Relaxed structures from a DFT study of the Co vacancy at the prismatic ⟨a⟩ edge dislocation in Co (P63/mmc)

They can include metastable forms and reference structures, such as a clean host or a free molecule. Learned potentials proposed many of the starting structures, and made any amorphous part.

The defect in the dipole's cell (Co647, net moment 1071.8 μB), relaxed in RPBE with the first 420 atoms held:
647
Lattice="34.2018 0 0 1.196 26.1624 0 0 0 8.156" pbc="T T T"
Co 23.13 1.136 0.001
Co 25.724 1.114 0.001
Co 20.522 1.218 0.001
Co 28.325 1.156 0.001
Co 30.947 1.248 0.001
Co 17.907 1.325 0.001
Co 15.282 1.448 0.001
Co 33.582 1.363 0.001
Co 12.645 1.569 0.001
Co 10.004 1.654 0.001
Co 21.863 3.33 0.001
Co 24.433 3.286 0.001
Co 27.003 3.29 0.001
Co 29.584 3.343 0.001
Co 19.279 3.416 0.001
Co 32.184 3.433 0.001
Co 0.604 3.548 0.001
Co 16.681 3.523 0.001
Co 14.055 3.643 0.001
Co 3.256 3.677 0.001
Co 5.948 3.788 0.001
Co 8.689 3.794 0.001
Co 11.393 3.764 0.001
Co 20.625 5.539 0.001
Co 23.17 5.476 0.001
Co 25.712 5.454 0
Co 28.258 5.478 0
Co 30.814 5.542 0
Co 18.069 5.632 0.001
Co 33.387 5.639 0
Co 15.489 5.74 0.001
Co 1.791 5.756 0
Co 4.462 5.893 0
Co 12.86 5.859 0.001
Co 7.307 5.96 0.001
Co 10.089 5.976 0.001
Co 24.451 7.643 0
Co 26.961 7.641 0
Co 21.945 7.691 0.001
Co 29.471 7.686 0
Co 19.448 7.778 0.001
Co 31.973 7.774 0
Co 16.964 7.889 0.001
Co 34.456 7.896 0.001
Co 14.511 8.026 0.001
Co 2.693 8.055 0.001
Co 12.108 8.194 0.001
Co 5.075 8.252 0.001
Co 7.418 8.374 0.002
Co 9.756 8.363 0.001
Co 25.699 9.824 0
Co 28.177 9.848 0
Co 20.755 9.941 0.001
Co 23.222 9.857 0
Co 30.647 9.928 0
Co 33.101 10.05 0.001
Co 18.301 10.056 0.001
Co 1.332 10.203 0.001
Co 15.864 10.191 0.001
Co 13.442 10.341 0.001
Co 24.464 12.03 0
Co 26.921 12.021 0
Co 22.016 12.106 0.001
Co 29.372 12.085 0
Co 19.579 12.227 0.001
Co 31.811 12.207 0.001
Co 17.148 12.363 0.001
Co 25.688 14.207 0
Co 28.122 14.243 0
Co 23.255 14.27 0
Co 20.83 14.395 0.001
Co 30.55 14.361 0
Co 18.404 14.535 0.001
Co 24.494 16.426 0
Co 26.886 16.402 0
Co 29.284 16.504 0
Co 22.092 16.554 0.001
Co 19.679 16.699 0.001
Co 17.246 16.829 0.001
Co 23.391 18.729 0.001
Co 25.705 18.685 0
Co 28.006 18.699 0
Co 30.348 18.81 0.001
Co 21.021 18.854 0.001
Co 18.587 18.973 0.001
Co 22.736 20.983 0.001
Co 25.505 20.987 0.001
Co 28.481 20.964 0.001
Co 31.164 21.04 0.001
Co 20.099 21.076 0.001
Co 17.513 21.182 0.001
Co 24.211 23.03 0.001
Co 26.966 22.966 0.001
Co 21.553 23.127 0.001
Co 29.68 23.074 0.001
Co 18.925 23.246 0.001
Co 32.335 23.191 0.001
Co 16.319 23.366 0.001
Co 25.616 25.117 0.001
Co 28.252 25.14 0.001
Co 22.968 25.197 0.001
Co 30.901 25.236 0.001
Co 20.338 25.301 0.001
Co 17.711 25.425 0.001
Co 33.546 25.354 0.001
Co 15.089 25.548 0.001
Co 21.805 0.52 2.04
Co 24.421 0.459 2.04
Co 27.035 0.479 2.04
Co 19.189 0.621 2.04
Co 29.657 0.562 2.04
Co 16.566 0.744 2.04
Co 32.291 0.679 2.04
Co 13.939 0.867 2.04
Co 11.309 0.97 2.04
Co 23.138 2.623 2.04
Co 25.718 2.604 2.04
Co 28.304 2.644 2.04
Co 20.552 2.698 2.04
Co 30.901 2.732 2.04
Co 17.96 2.802 2.04
Co 33.513 2.845 2.04
Co 15.352 2.922 2.04
Co 1.942 2.969 2.04
Co 12.724 3.042 2.04
Co 4.597 3.087 2.04
Co 10.064 3.137 2.04
Co 7.308 3.195 2.04
Co 21.884 4.802 2.04
Co 24.435 4.759 2.039
Co 26.988 4.764 2.04
Co 29.547 4.817 2.04
Co 19.329 4.884 2.04
Co 32.116 4.905 2.04
Co 0.498 5.011 2.04
Co 16.766 4.986 2.04
Co 3.113 5.12 2.04
Co 14.178 5.092 2.04
Co 5.794 5.2 2.04
Co 8.76 5.176 2.04
Co 11.54 5.184 2.04
Co 23.183 6.936 2.039
Co 25.704 6.915 2.039
Co 28.227 6.94 2.039
Co 20.671 6.998 2.04
Co 30.746 7.003 2.039
Co 18.172 7.089 2.04
Co 33.251 7.098 2.04
Co 1.523 7.213 2.04
Co 15.695 7.195 2.04
Co 3.937 7.349 2.04
Co 13.263 7.314 2.04
Co 10.896 7.438 2.04
Co 6.281 7.463 2.041
Co 8.582 7.479 2.041
Co 21.96 9.141 2.04
Co 24.448 9.093 2.039
Co 26.944 9.091 2.039
Co 29.437 9.137 2.039
Co 19.489 9.227 2.04
Co 31.914 9.225 2.04
Co 17.037 9.339 2.04
Co 34.367 9.346 2.04
Co 2.593 9.495 2.04
Co 14.605 9.47 2.04
Co 12.192 9.616 2.04
Co 23.212 11.297 2.04
Co 25.688 11.263 2.039
Co 28.169 11.288 2.039
Co 20.752 11.383 2.04
Co 30.635 11.369 2.039
Co 18.31 11.501 2.04
Co 33.081 11.494 2.04
Co 15.879 11.634 2.04
Co 26.918 13.445 2.039
Co 21.997 13.539 2.04
Co 24.45 13.456 2.039
Co 29.378 13.515 2.039
Co 31.818 13.644 2.04
Co 19.564 13.668 2.04
Co 17.136 13.806 2.04
Co 25.687 15.6 2.039
Co 28.112 15.644 2.039
Co 23.259 15.68 2.039
Co 20.842 15.829 2.04
Co 30.534 15.785 2.04
Co 18.42 15.979 2.04
Co 24.53 17.805 2.039
Co 26.868 17.79 2.039
Co 29.211 17.906 2.04
Co 22.177 17.977 2.04
Co 19.773 18.144 2.04
Co 24.181 20.189 2.04
Co 26.966 20.205 2.04
Co 21.416 20.31 2.04
Co 29.812 20.266 2.04
Co 18.789 20.428 2.04
Co 22.882 22.404 2.04
Co 25.585 22.369 2.04
Co 28.327 22.375 2.04
Co 20.222 22.526 2.04
Co 31.02 22.483 2.04
Co 17.597 22.646 2.04
Co 24.272 24.513 2.04
Co 26.94 24.482 2.04
Co 21.631 24.599 2.04
Co 29.596 24.552 2.04
Co 18.995 24.721 2.04
Co 32.25 24.669 2.04
Co 16.37 24.843 2.04
Co 23.13 1.136 4.079
Co 25.724 1.114 4.079
Co 20.522 1.218 4.079
Co 28.325 1.156 4.079
Co 30.947 1.248 4.079
Co 17.907 1.325 4.079
Co 15.282 1.448 4.079
Co 33.582 1.363 4.079
Co 12.645 1.569 4.079
Co 10.004 1.654 4.079
Co 21.863 3.33 4.079
Co 24.433 3.286 4.079
Co 27.003 3.29 4.079
Co 29.584 3.343 4.079
Co 19.279 3.416 4.079
Co 32.184 3.433 4.079
Co 0.604 3.548 4.078
Co 16.681 3.523 4.079
Co 14.055 3.643 4.079
Co 3.256 3.677 4.079
Co 5.948 3.788 4.079
Co 8.689 3.794 4.079
Co 11.393 3.764 4.079
Co 20.625 5.539 4.079
Co 23.17 5.476 4.079
Co 25.712 5.454 4.078
Co 28.258 5.478 4.078
Co 30.814 5.542 4.078
Co 18.069 5.632 4.079
Co 33.387 5.639 4.078
Co 15.489 5.74 4.079
Co 1.791 5.756 4.078
Co 4.462 5.893 4.078
Co 12.86 5.859 4.079
Co 7.307 5.96 4.079
Co 10.089 5.976 4.079
Co 24.451 7.643 4.078
Co 26.961 7.641 4.078
Co 21.945 7.691 4.079
Co 29.471 7.686 4.078
Co 19.448 7.778 4.079
Co 31.973 7.774 4.078
Co 16.964 7.889 4.079
Co 34.456 7.897 4.079
Co 14.511 8.026 4.079
Co 2.693 8.055 4.079
Co 12.108 8.194 4.079
Co 5.075 8.252 4.079
Co 7.418 8.374 4.08
Co 9.756 8.363 4.079
Co 25.699 9.824 4.078
Co 28.177 9.848 4.078
Co 20.755 9.941 4.079
Co 23.222 9.857 4.078
Co 30.647 9.928 4.078
Co 33.101 10.05 4.079
Co 18.301 10.056 4.079
Co 1.332 10.203 4.079
Co 15.864 10.191 4.079
Co 13.442 10.341 4.079
Co 24.464 12.03 4.078
Co 26.921 12.021 4.078
Co 22.016 12.106 4.079
Co 29.372 12.085 4.078
Co 19.579 12.227 4.079
Co 31.811 12.207 4.079
Co 17.148 12.363 4.079
Co 25.688 14.207 4.078
Co 28.122 14.243 4.078
Co 23.255 14.27 4.078
Co 20.83 14.395 4.079
Co 30.55 14.361 4.078
Co 18.404 14.535 4.079
Co 24.494 16.426 4.078
Co 26.886 16.402 4.078
Co 29.284 16.504 4.078
Co 22.092 16.554 4.079
Co 19.679 16.699 4.079
Co 17.246 16.829 4.079
Co 23.391 18.729 4.079
Co 25.705 18.685 4.078
Co 28.006 18.699 4.078
Co 30.348 18.81 4.079
Co 21.021 18.854 4.079
Co 18.587 18.973 4.079
Co 22.736 20.983 4.079
Co 25.505 20.987 4.079
Co 28.481 20.964 4.079
Co 31.164 21.04 4.079
Co 20.099 21.076 4.079
Co 17.513 21.182 4.079
Co 24.211 23.03 4.079
Co 26.966 22.966 4.079
Co 21.553 23.127 4.079
Co 29.68 23.074 4.079
Co 18.925 23.246 4.079
Co 32.335 23.191 4.079
Co 16.319 23.366 4.079
Co 25.616 25.117 4.079
Co 28.252 25.14 4.079
Co 22.968 25.197 4.079
Co 30.901 25.236 4.079
Co 20.338 25.301 4.079
Co 17.711 25.425 4.079
Co 33.546 25.354 4.079
Co 15.089 25.548 4.079
Co 21.805 0.52 6.118
Co 24.421 0.459 6.118
Co 27.035 0.479 6.118
Co 19.189 0.621 6.118
Co 29.657 0.562 6.118
Co 16.566 0.744 6.118
Co 32.291 0.679 6.118
Co 13.939 0.867 6.118
Co 11.309 0.97 6.118
Co 23.138 2.623 6.118
Co 25.718 2.604 6.118
Co 28.304 2.644 6.118
Co 20.552 2.698 6.118
Co 30.901 2.732 6.118
Co 17.96 2.802 6.118
Co 33.513 2.845 6.118
Co 15.352 2.922 6.118
Co 1.942 2.969 6.118
Co 12.724 3.042 6.118
Co 4.597 3.087 6.118
Co 10.064 3.137 6.118
Co 7.308 3.195 6.118
Co 21.884 4.802 6.118
Co 24.435 4.759 6.117
Co 26.988 4.764 6.118
Co 29.547 4.817 6.118
Co 19.329 4.884 6.118
Co 32.116 4.905 6.118
Co 0.498 5.011 6.118
Co 16.766 4.986 6.118
Co 3.113 5.12 6.118
Co 14.178 5.092 6.118
Co 5.794 5.2 6.118
Co 8.76 5.176 6.118
Co 11.54 5.184 6.118
Co 23.183 6.936 6.117
Co 25.704 6.915 6.117
Co 28.227 6.94 6.117
Co 20.671 6.998 6.118
Co 30.746 7.003 6.117
Co 18.172 7.089 6.118
Co 33.251 7.098 6.118
Co 1.523 7.213 6.118
Co 15.695 7.195 6.118
Co 3.937 7.349 6.118
Co 13.263 7.314 6.118
Co 10.896 7.438 6.118
Co 6.281 7.463 6.119
Co 8.582 7.479 6.119
Co 21.96 9.141 6.118
Co 24.448 9.093 6.117
Co 26.944 9.091 6.117
Co 29.437 9.137 6.117
Co 19.489 9.227 6.118
Co 31.914 9.225 6.118
Co 17.037 9.339 6.118
Co 34.367 9.346 6.118
Co 2.593 9.495 6.118
Co 14.605 9.47 6.118
Co 12.192 9.616 6.118
Co 23.212 11.297 6.118
Co 25.688 11.263 6.117
Co 28.169 11.288 6.117
Co 20.752 11.383 6.118
Co 30.635 11.369 6.117
Co 18.31 11.501 6.118
Co 33.081 11.494 6.118
Co 15.879 11.634 6.118
Co 26.918 13.445 6.117
Co 21.997 13.539 6.118
Co 24.45 13.456 6.117
Co 29.378 13.515 6.117
Co 31.818 13.644 6.118
Co 19.564 13.668 6.118
Co 17.136 13.806 6.118
Co 25.687 15.6 6.117
Co 28.112 15.644 6.117
Co 23.259 15.68 6.117
Co 20.842 15.829 6.118
Co 30.534 15.785 6.118
Co 18.42 15.979 6.118
Co 24.53 17.805 6.117
Co 26.868 17.79 6.117
Co 29.211 17.906 6.117
Co 22.177 17.977 6.118
Co 19.773 18.144 6.118
Co 24.181 20.189 6.118
Co 26.966 20.205 6.118
Co 21.416 20.31 6.118
Co 29.812 20.266 6.118
Co 18.789 20.428 6.118
Co 22.882 22.404 6.118
Co 25.585 22.369 6.118
Co 28.327 22.375 6.118
Co 20.222 22.526 6.118
Co 31.02 22.483 6.118
Co 17.597 22.646 6.118
Co 24.272 24.513 6.118
Co 26.94 24.482 6.118
Co 21.631 24.599 6.118
Co 29.596 24.552 6.118
Co 18.995 24.721 6.118
Co 32.25 24.669 6.118
Co 16.37 24.843 6.118
Co 2.027 1.49 0.001
Co 4.681 1.609 0.001
Co 7.336 1.68 0.001
Co 3.75 10.375 0.001
Co 6.171 10.519 0.001
Co 11.025 10.49 0.001
Co 8.597 10.567 0.001
Co 34.24 12.359 0.001
Co 2.466 12.517 0.001
Co 14.72 12.502 0.001
Co 4.906 12.65 0.001
Co 12.285 12.631 0.001
Co 7.365 12.721 0
Co 9.832 12.715 0.001
Co 32.974 14.516 0.001
Co 1.204 14.667 0.001
Co 15.973 14.668 0.001
Co 3.649 14.796 0.001
Co 13.529 14.787 0.001
Co 6.115 14.881 0.004
Co 8.592 14.908 0.004
Co 11.069 14.873 0.001
Co 31.692 16.664 0.001
Co 34.121 16.814 0.001
Co 2.373 16.936 0.001
Co 14.792 16.941 0.001
Co 4.851 17.029 0.002
Co 12.318 17.026 0.001
Co 9.828 17.076 0.002
Co 32.762 18.947 0.001
Co 1.037 19.062 0.001
Co 16.107 19.079 0.001
Co 3.543 19.157 0.003
Co 11.09 19.228 0.003
Co 13.604 19.169 0.001
Co 33.783 21.149 0.001
Co 2.166 21.256 0
Co 4.737 21.341 0.005
Co 14.948 21.284 0.001
Co 7.291 21.394 0
Co 9.839 21.402 0.004
Co 12.393 21.364 0
Co 34.969 23.315 0.001
Co 3.383 23.426 0.001
Co 5.978 23.516 0.001
Co 11.136 23.539 0.001
Co 13.724 23.469 0.001
Co 8.558 23.558 0.002
Co 1.988 25.48 0.001
Co 4.622 25.598 0.001
Co 12.471 25.646 0.001
Co 7.243 25.683 0.001
Co 9.855 25.704 0.001
Co 0.731 0.805 2.04
Co 3.377 0.923 2.04
Co 6.025 1.02 2.04
Co 8.662 1.046 2.04
Co 5.001 9.656 2.04
Co 9.79 9.742 2.04
Co 7.399 9.761 2.041
Co 1.311 11.644 2.04
Co 3.735 11.8 2.04
Co 13.453 11.774 2.04
Co 6.162 11.92 2.04
Co 11.027 11.9 2.04
Co 8.595 11.959 2.04
Co 34.247 13.801 2.04
Co 14.704 13.943 2.04
Co 2.474 13.955 2.04
Co 4.913 14.08 2.04
Co 7.362 14.142 2.04
Co 9.817 14.14 2.04
Co 12.266 14.064 2.04
Co 32.953 15.957 2.04
Co 1.185 16.111 2.04
Co 15.98 16.114 2.04
Co 3.64 16.236 2.04
Co 13.525 16.229 2.04
Co 6.116 16.323 2.04
Co 8.573 16.349 2.04
Co 11.056 16.312 2.04
Co 31.592 18.103 2.04
Co 17.317 18.28 2.04
Co 34.032 18.264 2.04
Co 2.313 18.388 2.04
Co 14.83 18.392 2.04
Co 4.823 18.483 2.04
Co 7.32 18.524 2.04
Co 9.818 18.53 2.04
Co 12.331 18.477 2.04
Co 32.487 20.404 2.04
Co 16.209 20.537 2.04
Co 35.095 20.522 2.04
Co 3.464 20.621 2.04
Co 13.653 20.629 2.04
Co 6.024 20.672 2.04
Co 8.567 20.697 2.04
Co 11.111 20.691 2.04
Co 33.674 22.613 2.04
Co 2.095 22.728 2.04
Co 4.697 22.815 2.04
Co 12.415 22.836 2.04
Co 14.998 22.752 2.04
Co 7.277 22.868 2.04
Co 9.844 22.876 2.04
Co 34.897 24.797 2.04
Co 3.332 24.91 2.04
Co 5.953 25.003 2.04
Co 8.554 25.048 2.04
Co 11.146 25.027 2.04
Co 13.755 24.95 2.04
Co 2.027 1.49 4.079
Co 4.681 1.609 4.079
Co 7.336 1.68 4.079
Co 3.75 10.375 4.079
Co 6.171 10.519 4.08
Co 11.025 10.49 4.079
Co 8.597 10.567 4.08
Co 34.24 12.359 4.079
Co 2.466 12.517 4.079
Co 14.72 12.502 4.079
Co 12.285 12.631 4.079
Co 4.906 12.65 4.079
Co 7.365 12.721 4.08
Co 9.832 12.715 4.079
Co 32.974 14.516 4.079
Co 1.204 14.667 4.079
Co 15.973 14.668 4.079
Co 3.649 14.796 4.079
Co 13.529 14.787 4.079
Co 6.115 14.881 4.077
Co 8.592 14.908 4.076
Co 11.069 14.873 4.079
Co 31.692 16.664 4.079
Co 34.121 16.814 4.079
Co 2.373 16.936 4.079
Co 14.792 16.941 4.079
Co 4.851 17.029 4.078
Co 12.318 17.026 4.08
Co 7.337 17.098 4.107
Co 9.828 17.076 4.078
Co 32.762 18.947 4.079
Co 1.037 19.062 4.079
Co 16.107 19.079 4.079
Co 3.542 19.157 4.077
Co 6.076 19.214 4.106
Co 8.556 19.238 4.105
Co 11.09 19.228 4.077
Co 13.604 19.169 4.08
Co 33.783 21.149 4.079
Co 2.166 21.256 4.08
Co 4.737 21.341 4.075
Co 14.948 21.284 4.08
Co 7.291 21.394 4.08
Co 9.839 21.402 4.076
Co 12.393 21.364 4.08
Co 34.969 23.315 4.08
Co 3.383 23.426 4.079
Co 5.978 23.516 4.079
Co 11.136 23.539 4.08
Co 13.724 23.469 4.08
Co 8.558 23.558 4.079
Co 1.988 25.48 4.079
Co 4.622 25.598 4.079
Co 12.471 25.646 4.079
Co 7.243 25.683 4.079
Co 9.855 25.705 4.079
Co 0.732 0.804 6.118
Co 3.377 0.923 6.118
Co 6.025 1.019 6.118
Co 8.661 1.045 6.118
Co 5.001 9.656 6.118
Co 9.79 9.742 6.118
Co 7.399 9.763 6.119
Co 1.311 11.644 6.118
Co 3.736 11.802 6.118
Co 13.453 11.774 6.118
Co 6.162 11.923 6.118
Co 11.026 11.901 6.118
Co 8.595 11.963 6.118
Co 34.248 13.802 6.118
Co 14.703 13.944 6.118
Co 2.477 13.957 6.118
Co 4.917 14.085 6.118
Co 7.362 14.147 6.118
Co 9.812 14.146 6.118
Co 12.263 14.067 6.118
Co 32.954 15.957 6.118
Co 1.189 16.113 6.118
Co 15.98 16.114 6.118
Co 3.643 16.236 6.118
Co 13.522 16.231 6.118
Co 6.125 16.335 6.118
Co 11.054 16.311 6.118
Co 8.565 16.359 6.118
Co 31.593 18.103 6.118
Co 17.316 18.28 6.118
Co 34.034 18.264 6.118
Co 2.326 18.388 6.118
Co 14.828 18.392 6.118
Co 4.846 18.483 6.118
Co 9.794 18.529 6.118
Co 12.319 18.477 6.118
Co 32.487 20.404 6.118
Co 16.209 20.537 6.118
Co 35.099 20.52 6.118
Co 3.471 20.616 6.118
Co 13.648 20.627 6.118
Co 6.03 20.66 6.118
Co 8.558 20.681 6.118
Co 11.103 20.686 6.118
Co 33.676 22.612 6.118
Co 2.1 22.725 6.118
Co 4.703 22.806 6.118
Co 12.411 22.833 6.118
Co 14.997 22.751 6.118
Co 7.277 22.869 6.118
Co 9.838 22.866 6.118
Co 34.897 24.797 6.118
Co 3.333 24.909 6.118
Co 13.755 24.95 6.118
Co 5.954 25 6.118
Co 8.554 25.043 6.118
Co 11.145 25.026 6.118
Co 7.337 17.098 8.13
Co 6.076 19.214 8.13
Co 8.556 19.239 8.132

The defect in the perfect supercell (Co255, net moment 422.6 μB), relaxed in RPBE with the first 38 atoms held:
255
Lattice="20.1267 0 0 10.0633 17.4302 0 0 0 8.156" pbc="T T T"
Co 10.063 1.453 0
Co 10.063 5.81 0
Co 8.805 7.989 0
Co 11.321 7.989 0
Co 15.095 10.168 0
Co 25.159 10.168 0
Co 18.869 12.346 0
Co 21.385 12.346 0
Co 20.127 14.525 0
Co 10.063 2.905 2.039
Co 10.063 7.263 2.039
Co 6.29 9.441 2.039
Co 13.837 9.441 2.039
Co 17.611 11.62 2.039
Co 20.127 11.62 2.039
Co 22.643 11.62 2.039
Co 18.869 13.799 2.039
Co 21.385 13.799 2.039
Co 20.127 15.978 2.039
Co 10.063 1.453 4.078
Co 10.063 5.81 4.078
Co 8.805 7.989 4.078
Co 11.321 7.989 4.078
Co 15.095 10.168 4.078
Co 25.159 10.168 4.078
Co 18.869 12.346 4.078
Co 21.385 12.346 4.078
Co 20.127 14.525 4.078
Co 10.063 2.905 6.117
Co 10.063 7.263 6.117
Co 6.29 9.441 6.117
Co 13.837 9.441 6.117
Co 17.611 11.62 6.117
Co 20.127 11.62 6.117
Co 22.643 11.62 6.117
Co 18.869 13.799 6.117
Co 21.385 13.799 6.117
Co 20.127 15.978 6.117
Co 2.488 1.447 -0.001
Co 17.645 1.448 0
Co 5.019 1.453 0
Co 7.545 1.453 0
Co 12.585 1.453 0
Co 15.111 1.453 0
Co 3.771 3.63 0
Co 6.285 3.629 0
Co 8.806 3.631 0
Co 11.324 3.632 0
Co 13.845 3.63 0
Co 16.36 3.63 0
Co 18.891 3.61 0
Co 21.366 3.609 -0.001
Co 5.028 5.808 0
Co 7.546 5.809 0
Co 12.583 5.81 0
Co 15.102 5.808 0
Co 17.62 5.8 0
Co 20.128 5.805 0
Co 22.636 5.799 0
Co 6.29 7.99 0
Co 13.839 7.989 0
Co 16.357 7.987 0
Co 18.871 7.985 0
Co 21.386 7.985 0
Co 23.899 7.986 0
Co 7.549 10.17 0
Co 10.065 10.171 0
Co 12.581 10.169 0
Co 17.612 10.168 0
Co 20.128 10.167 0
Co 22.644 10.169 0
Co 16.354 12.347 0
Co 23.903 12.348 0
Co 8.808 12.354 0
Co 11.323 12.353 0
Co 13.837 12.351 0
Co 26.42 12.352 0
Co 10.066 14.532 0
Co 12.575 14.539 0
Co 15.093 14.529 0
Co 17.611 14.527 0
Co 22.646 14.527 0
Co 25.165 14.53 0
Co 27.683 14.539 0
Co 11.314 16.734 0
Co 13.834 16.708 0
Co 16.35 16.707 0
Co 18.871 16.705 0
Co 21.387 16.705 0
Co 23.908 16.707 0
Co 26.424 16.709 0
Co 28.945 16.736 0
Co 1.234 0.738 2.011
Co 3.764 0.727 2.041
Co 6.282 0.727 2.039
Co 8.802 0.726 2.039
Co 11.32 0.727 2.039
Co 13.84 0.727 2.039
Co 16.357 0.727 2.042
Co 18.888 0.738 2.013
Co 2.508 2.9 2.04
Co 5.026 2.904 2.039
Co 7.544 2.904 2.039
Co 12.579 2.905 2.039
Co 15.097 2.905 2.039
Co 17.614 2.901 2.04
Co 20.125 2.879 2.011
Co 3.77 5.079 2.039
Co 6.286 5.082 2.039
Co 8.803 5.083 2.039
Co 11.319 5.083 2.039
Co 13.836 5.082 2.039
Co 16.352 5.079 2.039
Co 18.868 5.076 2.042
Co 21.38 5.076 2.041
Co 5.029 7.26 2.039
Co 7.545 7.261 2.039
Co 12.578 7.262 2.039
Co 15.094 7.26 2.039
Co 17.61 7.257 2.039
Co 20.125 7.259 2.038
Co 22.639 7.256 2.039
Co 8.804 9.44 2.039
Co 11.32 9.441 2.039
Co 16.352 9.44 2.039
Co 18.867 9.439 2.039
Co 21.383 9.439 2.039
Co 23.899 9.439 2.039
Co 7.547 11.621 2.039
Co 10.062 11.621 2.039
Co 12.577 11.621 2.039
Co 15.093 11.62 2.039
Co 25.159 11.619 2.039
Co 8.806 13.801 2.039
Co 11.317 13.801 2.039
Co 13.832 13.801 2.039
Co 16.35 13.799 2.039
Co 23.902 13.799 2.039
Co 26.419 13.802 2.039
Co 10.062 15.983 2.04
Co 12.572 15.981 2.042
Co 15.091 15.978 2.038
Co 17.608 15.978 2.039
Co 22.643 15.979 2.039
Co 25.16 15.979 2.038
Co 27.677 15.981 2.042
Co 2.505 1.448 4.078
Co 17.625 1.448 4.078
Co 5.029 1.452 4.078
Co 7.546 1.453 4.078
Co 12.583 1.453 4.078
Co 15.101 1.453 4.078
Co 20.129 1.454 4.078
Co 3.771 3.63 4.078
Co 6.289 3.631 4.078
Co 8.806 3.631 4.078
Co 11.324 3.632 4.078
Co 13.841 3.632 4.078
Co 16.359 3.63 4.078
Co 18.882 3.625 4.078
Co 21.375 3.624 4.078
Co 5.031 5.81 4.078
Co 7.547 5.81 4.078
Co 12.582 5.811 4.078
Co 15.099 5.81 4.078
Co 17.616 5.809 4.078
Co 20.128 5.814 4.078
Co 22.641 5.808 4.078
Co 6.29 7.99 4.078
Co 13.839 7.989 4.078
Co 16.356 7.988 4.078
Co 18.871 7.989 4.078
Co 21.386 7.989 4.078
Co 23.9 7.988 4.078
Co 7.549 10.17 4.078
Co 10.065 10.17 4.078
Co 12.581 10.169 4.078
Co 17.612 10.168 4.078
Co 20.128 10.168 4.078
Co 22.644 10.169 4.078
Co 11.323 12.35 4.078
Co 13.838 12.35 4.078
Co 16.354 12.347 4.078
Co 23.903 12.348 4.078
Co 8.808 12.35 4.078
Co 26.419 12.35 4.078
Co 10.066 14.531 4.078
Co 12.58 14.53 4.078
Co 15.097 14.527 4.078
Co 17.612 14.526 4.078
Co 22.645 14.527 4.078
Co 25.161 14.528 4.078
Co 27.678 14.531 4.078
Co 11.322 16.719 4.078
Co 13.841 16.704 4.078
Co 16.354 16.705 4.078
Co 18.871 16.705 4.078
Co 21.387 16.705 4.078
Co 23.904 16.705 4.078
Co 26.417 16.704 4.078
Co 28.935 16.719 4.078
Co 1.234 0.738 6.145
Co 3.765 0.727 6.114
Co 6.282 0.727 6.117
Co 8.802 0.726 6.117
Co 11.32 0.727 6.117
Co 13.84 0.727 6.117
Co 16.358 0.728 6.115
Co 18.888 0.738 6.144
Co 2.508 2.9 6.116
Co 5.025 2.904 6.117
Co 7.544 2.904 6.117
Co 12.579 2.904 6.117
Co 15.097 2.905 6.117
Co 17.615 2.901 6.115
Co 20.125 2.879 6.145
Co 3.77 5.079 6.117
Co 6.285 5.081 6.117
Co 8.803 5.083 6.117
Co 11.319 5.083 6.117
Co 13.836 5.082 6.117
Co 16.352 5.08 6.117
Co 18.868 5.076 6.114
Co 21.381 5.076 6.114
Co 5.029 7.26 6.117
Co 7.545 7.261 6.117
Co 12.578 7.262 6.117
Co 15.094 7.26 6.117
Co 17.61 7.257 6.117
Co 20.125 7.259 6.118
Co 22.639 7.256 6.117
Co 8.804 9.44 6.117
Co 11.32 9.441 6.117
Co 16.352 9.44 6.117
Co 18.867 9.439 6.117
Co 21.383 9.438 6.117
Co 23.899 9.439 6.117
Co 7.547 11.621 6.117
Co 10.062 11.62 6.117
Co 12.577 11.62 6.117
Co 15.093 11.62 6.117
Co 25.158 11.619 6.117
Co 8.806 13.801 6.117
Co 11.317 13.801 6.117
Co 13.832 13.801 6.117
Co 16.35 13.799 6.117
Co 23.902 13.799 6.117
Co 26.419 13.802 6.117
Co 10.062 15.983 6.116
Co 12.573 15.981 6.114
Co 15.091 15.978 6.118
Co 17.608 15.978 6.117
Co 22.643 15.979 6.117
Co 25.16 15.979 6.118
Co 27.678 15.982 6.115
